Relaxed crystal structures

NaSc2InS4 (R-3m), relaxed in r2SCAN+rVV10:
{"group": "R-3m", "cell": {"a": 3.739, "c": 41.736}, "sites": [["In", "3a", 0, 0, 0], ["Na", "3b", 0, 0, 0.5], ["Sc", "6c", 0, 0, 0.2448], ["S", "6c", 0, 0, 0.3874], ["S", "6c", 0, 0, 0.1227]]}

Sr2LaInS4 (P4/mmm), relaxed in r2SCAN+rVV10:
{"group": "P4/mmm", "cell": {"a": 5.946, "c": 5.945}, "sites": [["In", "1a", 0, 0, 0], ["La", "1c", 0.5, 0.5, 0], ["Sr", "2e", 0, 0.5, 0.5], ["S", "2f", 0, 0.5, 0], ["S", "1b", 0, 0, 0.5], ["S", "1d", 0.5, 0.5, 0.5]]}

Sr2LaInS4 (Cmmm), relaxed in r2SCAN+rVV10:
{"group": "Cmmm", "cell": {"a": 12.132, "b": 8.638, "c": 4.251}, "sites": [["In", "2a", 0, 0, 0], ["La", "2b", 0.5, 0, 0], ["Sr", "4f", 0.25, 0.25, 0.5], ["S", "4g", 0.2616, 0, 0], ["S", "4j", 0, 0.2736, 0.5]]}

Ca4InBr2Cl (Cmmm), relaxed in r2SCAN+rVV10:
{"group": "Cmmm", "cell": {"a": 12.774, "b": 8.943, "c": 4.056}, "sites": [["In", "2a", 0, 0, 0], ["Cl", "2b", 0.5, 0, 0], ["Br", "4f", 0.25, 0.25, 0.5], ["Ca", "4g", 0.2333, 0, 0], ["Ca", "4j", 0, 0.2524, 0.5]]}

Ca4InBr2Cl (I4/mmm), relaxed in r2SCAN+rVV10:
{"group": "I4/mmm", "cell": {"a": 6.135, "c": 12.188}, "sites": [["In", "2a", 0, 0, 0], ["Cl", "2b", 0, 0, 0.5], ["Br", "4d", 0, 0.5, 0.25], ["Ca", "4c", 0, 0.5, 0], ["Ca", "4e", 0, 0, 0.2472]]}

CuSc2InS4 (Cmcm), relaxed in r2SCAN+rVV10:
{"group": "Cmcm", "cell": {"a": 3.735, "b": 12.91, "c": 13.16}, "sites": [["In", "4c", 0, 0.1097, 0.25], ["Sc", "8f", 0, 0.3671, 0.0633], ["Cu", "4c", 0, 0.833, 0.25], ["S", "8f", 0, 0.2621, 0.6057], ["S", "4c", 0, 0.4343, 0.25], ["S", "4a", 0, 0, 0]]}

Y2CuInSe4 (Cmcm), relaxed in r2SCAN+rVV10:
{"group": "Cmcm", "cell": {"a": 4.062, "b": 13.881, "c": 14.189}, "sites": [["In", "4c", 0, 0.1102, 0.25], ["Y", "8f", 0, 0.3654, 0.0642], ["Cu", "4c", 0, 0.8392, 0.25], ["Se", "8f", 0, 0.2676, 0.6138], ["Se", "4c", 0, 0.4378, 0.25], ["Se", "4a", 0, 0, 0]]}

La2InS4Cl (Pbam), relaxed in r2SCAN+rVV10:
{"group": "Pbam", "cell": {"a": 7.621, "b": 11.299, "c": 4.165}, "sites": [["In", "2a", 0, 0, 0], ["La", "4h", 0.0696, 0.3223, 0.5], ["Cl", "2c", 0, 0.5, 0], ["S", "4g", 0.3478, 0.2954, 0], ["S", "4h", 0.1943, 0.0721, 0.5]]}

La2InSe4Cl (Pbam), relaxed in r2SCAN+rVV10:
{"group": "Pbam", "cell": {"a": 7.911, "b": 11.684, "c": 4.304}, "sites": [["In", "2a", 0, 0, 0], ["La", "4h", 0.0708, 0.3279, 0.5], ["Cl", "2c", 0, 0.5, 0], ["Se", "4g", 0.3482, 0.2932, 0], ["Se", "4h", 0.1977, 0.0716, 0.5]]}

La2InTe4Cl (Pbam), relaxed in r2SCAN+rVV10:
{"group": "Pbam", "cell": {"a": 8.472, "b": 12.441, "c": 4.53}, "sites": [["In", "2a", 0, 0, 0], ["La", "4h", 0.0699, 0.3362, 0.5], ["Cl", "2c", 0, 0.5, 0], ["Te", "4g", 0.3481, 0.2915, 0], ["Te", "4h", 0.2001, 0.0731, 0.5]]}

La2InSe4Cl (Pmc21), relaxed in r2SCAN+rVV10:
{"group": "Pmc2_1", "cell": {"a": 4.106, "b": 8.249, "c": 12.361}, "sites": [["In", "2a", 0, 0.2727, 0.515], ["La", "2b", 0.5, 0.763, 0.3218], ["La", "2b", 0.5, 0.7319, 0.6704], ["Cl", "2a", 0, 0.0633, 0.2965], ["Se", "2a", 0, 0.4469, 0.6983], ["Se", "2a", 0, 0.7538, 0.4952], ["Se", "2b", 0.5, 0.0873, 0.592], ["Se", "2b", 0.5, 0.4036, 0.4016]]}

La2InSe4Br (Pbam), relaxed in r2SCAN:
{"group": "Pbam", "cell": {"a": 8.104, "b": 12.417, "c": 4.231}, "sites": [["In", "2a", 0, 0, 0], ["La", "4h", 0.0351, 0.3136, 0.5], ["Br", "2c", 0, 0.5, 0], ["Se", "4g", 0.323, 0.3037, 0], ["Se", "4h", 0.1757, 0.087, 0.5]]}

Ac2InSe4I (Pbam), relaxed in r2SCAN:
{"group": "Pbam", "cell": {"a": 8.451, "b": 13.151, "c": 4.318}, "sites": [["In", "2a", 0, 0, 0], ["Ac", "4h", 0.0261, 0.3024, 0.5], ["I", "2c", 0, 0.5, 0], ["Se", "4g", 0.3176, 0.3074, 0], ["Se", "4h", 0.1662, 0.0845, 0.5]]}

Ac2InSe4Br (Pbam), relaxed in r2SCAN+rVV10:
{"group": "Pbam", "cell": {"a": 8.16, "b": 11.958, "c": 4.474}, "sites": [["In", "2a", 0, 0, 0], ["Ac", "4h", 0.0782, 0.3218, 0.5], ["Br", "2c", 0, 0.5, 0], ["Se", "4g", 0.3555, 0.2958, 0], ["Se", "4h", 0.195, 0.0671, 0.5]]}
